Relaxed structures from a DFT study of a single Cu adatom on Cu(111) with Ru in a quarter of its top layer

They can include metastable forms and reference structures, such as a clean host or a free molecule. Learned potentials proposed many of the starting structures, and made any amorphous part.

A clean slab (Cu60Ru4, net moment 7.9 μB), relaxed in r2SCAN+rVV10 with the first 32 atoms held:
64
Lattice="10.0709 0 0 5.0354 8.7217 0 0 0 21.7" pbc="T T F"
Cu 1.258 0.727 2
Cu 3.776 0.727 2
Cu 6.294 0.727 2
Cu 8.812 0.727 2
Cu 2.517 2.907 2
Cu 5.035 2.907 2
Cu 7.553 2.907 2
Cu 10.071 2.907 2
Cu 3.776 5.087 2
Cu 6.294 5.087 2
Cu 8.812 5.087 2
Cu 11.329 5.087 2
Cu 5.035 7.268 2
Cu 7.553 7.268 2
Cu 10.071 7.268 2
Cu 12.588 7.268 2
Cu 2.517 1.453 4.056
Cu 5.035 1.453 4.056
Cu 7.553 1.453 4.056
Cu 10.071 1.453 4.056
Cu 3.776 3.634 4.056
Cu 6.294 3.634 4.056
Cu 8.812 3.634 4.056
Cu 11.329 3.634 4.056
Cu 5.035 5.814 4.056
Cu 7.553 5.814 4.056
Cu 10.071 5.814 4.056
Cu 12.588 5.814 4.056
Cu 6.294 7.995 4.056
Cu 8.812 7.995 4.056
Cu 11.329 7.995 4.056
Cu 13.847 7.995 4.056
Cu 0 0 6.098
Cu 2.518 0 6.098
Cu 5.035 0 6.098
Cu 7.553 0 6.098
Cu 1.259 2.18 6.098
Cu 3.776 2.18 6.107
Cu 6.294 2.18 6.098
Cu 8.812 2.18 6.107
Cu 2.517 4.361 6.098
Cu 5.035 4.361 6.098
Cu 7.553 4.361 6.098
Cu 10.071 4.361 6.098
Cu 3.776 6.541 6.098
Cu 6.294 6.541 6.107
Cu 8.812 6.541 6.098
Cu 11.329 6.541 6.107
Ru 1.258 0.727 8.211
Cu 3.776 0.721 8.165
Ru 6.294 0.727 8.211
Cu 8.812 0.721 8.165
Cu 2.512 2.91 8.165
Cu 5.04 2.91 8.165
Cu 7.548 2.91 8.165
Cu 10.076 2.91 8.165
Ru 3.776 5.087 8.211
Cu 6.294 5.081 8.165
Ru 8.812 5.087 8.211
Cu 11.329 5.081 8.165
Cu 5.03 7.271 8.165
Cu 7.558 7.271 8.165
Cu 10.065 7.271 8.165
Cu 12.593 7.271 8.165

A clean slab (Cu60Ru4), relaxed in PBEsol with the first 32 atoms held:
64
Lattice="10.08 0 0 5.04 8.7295 0 0 0 21.7195" pbc="T T F"
Cu 1.26 0.727 2.002
Cu 3.78 0.727 2.002
Cu 6.3 0.727 2.002
Cu 8.82 0.727 2.002
Cu 2.52 2.91 2.002
Cu 5.04 2.91 2.002
Cu 7.56 2.91 2.002
Cu 10.079 2.91 2.002
Cu 3.78 5.092 2.002
Cu 6.3 5.092 2.002
Cu 8.82 5.092 2.002
Cu 11.34 5.092 2.002
Cu 5.04 7.274 2.002
Cu 7.56 7.274 2.002
Cu 10.08 7.274 2.002
Cu 12.6 7.274 2.002
Cu 2.52 1.455 4.059
Cu 5.04 1.455 4.059
Cu 7.56 1.455 4.059
Cu 10.08 1.455 4.059
Cu 3.78 3.637 4.059
Cu 6.3 3.637 4.059
Cu 8.82 3.637 4.059
Cu 11.34 3.637 4.059
Cu 5.04 5.819 4.059
Cu 7.56 5.819 4.059
Cu 10.08 5.819 4.059
Cu 12.6 5.819 4.059
Cu 6.3 8.002 4.059
Cu 8.82 8.002 4.059
Cu 11.34 8.002 4.059
Cu 13.86 8.002 4.059
Cu -0.001 -0.001 6.104
Cu 2.52 -0.001 6.104
Cu 5.039 -0.001 6.104
Cu 7.56 -0.001 6.104
Cu 1.26 2.183 6.104
Cu 3.78 2.182 6.121
Cu 6.3 2.183 6.104
Cu 8.82 2.182 6.121
Cu 2.519 4.364 6.104
Cu 5.04 4.364 6.104
Cu 7.559 4.364 6.104
Cu 10.08 4.364 6.104
Cu 3.78 6.548 6.104
Cu 6.3 6.547 6.121
Cu 8.82 6.548 6.104
Cu 11.34 6.547 6.121
Ru 1.26 0.727 8.168
Cu 3.78 0.717 8.182
Ru 6.3 0.727 8.168
Cu 8.82 0.717 8.182
Cu 2.511 2.915 8.182
Cu 5.048 2.915 8.182
Cu 7.551 2.915 8.182
Cu 10.088 2.915 8.182
Ru 3.78 5.092 8.168
Cu 6.3 5.082 8.182
Ru 8.82 5.092 8.168
Cu 11.34 5.082 8.182
Cu 5.031 7.279 8.182
Cu 7.568 7.279 8.182
Cu 10.071 7.279 8.182
Cu 12.608 7.279 8.182

A clean slab (Cu60Ru4, net moment 5.8 μB), relaxed in RPBE with the first 32 atoms held:
64
Lattice="10.3891 0 0 5.1946 8.9972 0 0 0 22.3857" pbc="T T F"
Cu 1.298 0.75 2.063
Cu 3.896 0.75 2.063
Cu 6.493 0.75 2.063
Cu 9.09 0.75 2.063
Cu 2.597 2.999 2.063
Cu 5.194 2.999 2.063
Cu 7.792 2.999 2.063
Cu 10.389 2.999 2.063
Cu 3.896 5.248 2.063
Cu 6.493 5.248 2.063
Cu 9.09 5.248 2.063
Cu 11.687 5.248 2.063
Cu 5.194 7.497 2.063
Cu 7.792 7.497 2.063
Cu 10.389 7.497 2.063
Cu 12.986 7.497 2.063
Cu 2.597 1.499 4.184
Cu 5.194 1.499 4.184
Cu 7.792 1.499 4.184
Cu 10.389 1.499 4.184
Cu 3.896 3.749 4.184
Cu 6.493 3.749 4.184
Cu 9.09 3.749 4.184
Cu 11.687 3.749 4.184
Cu 5.194 5.998 4.184
Cu 7.792 5.998 4.184
Cu 10.389 5.998 4.184
Cu 12.986 5.998 4.184
Cu 6.493 8.247 4.184
Cu 9.09 8.247 4.184
Cu 11.687 8.247 4.184
Cu 14.285 8.247 4.184
Cu 0 0 6.286
Cu 2.597 0 6.286
Cu 5.194 0 6.286
Cu 7.792 0 6.286
Cu 1.298 2.249 6.286
Cu 3.896 2.249 6.303
Cu 6.493 2.249 6.286
Cu 9.09 2.249 6.303
Cu 2.597 4.498 6.286
Cu 5.194 4.498 6.286
Cu 7.791 4.498 6.286
Cu 10.389 4.498 6.286
Cu 3.896 6.748 6.286
Cu 6.493 6.748 6.303
Cu 9.09 6.748 6.286
Cu 11.687 6.748 6.303
Ru 1.298 0.75 8.396
Cu 3.896 0.74 8.427
Ru 6.493 0.75 8.396
Cu 9.09 0.74 8.427
Cu 2.589 3.003 8.427
Cu 5.202 3.003 8.427
Cu 7.783 3.003 8.427
Cu 10.397 3.003 8.427
Ru 3.896 5.248 8.396
Cu 6.493 5.239 8.427
Ru 9.09 5.248 8.396
Cu 11.687 5.239 8.427
Cu 5.186 7.502 8.427
Cu 7.8 7.502 8.427
Cu 10.381 7.502 8.427
Cu 12.994 7.502 8.427
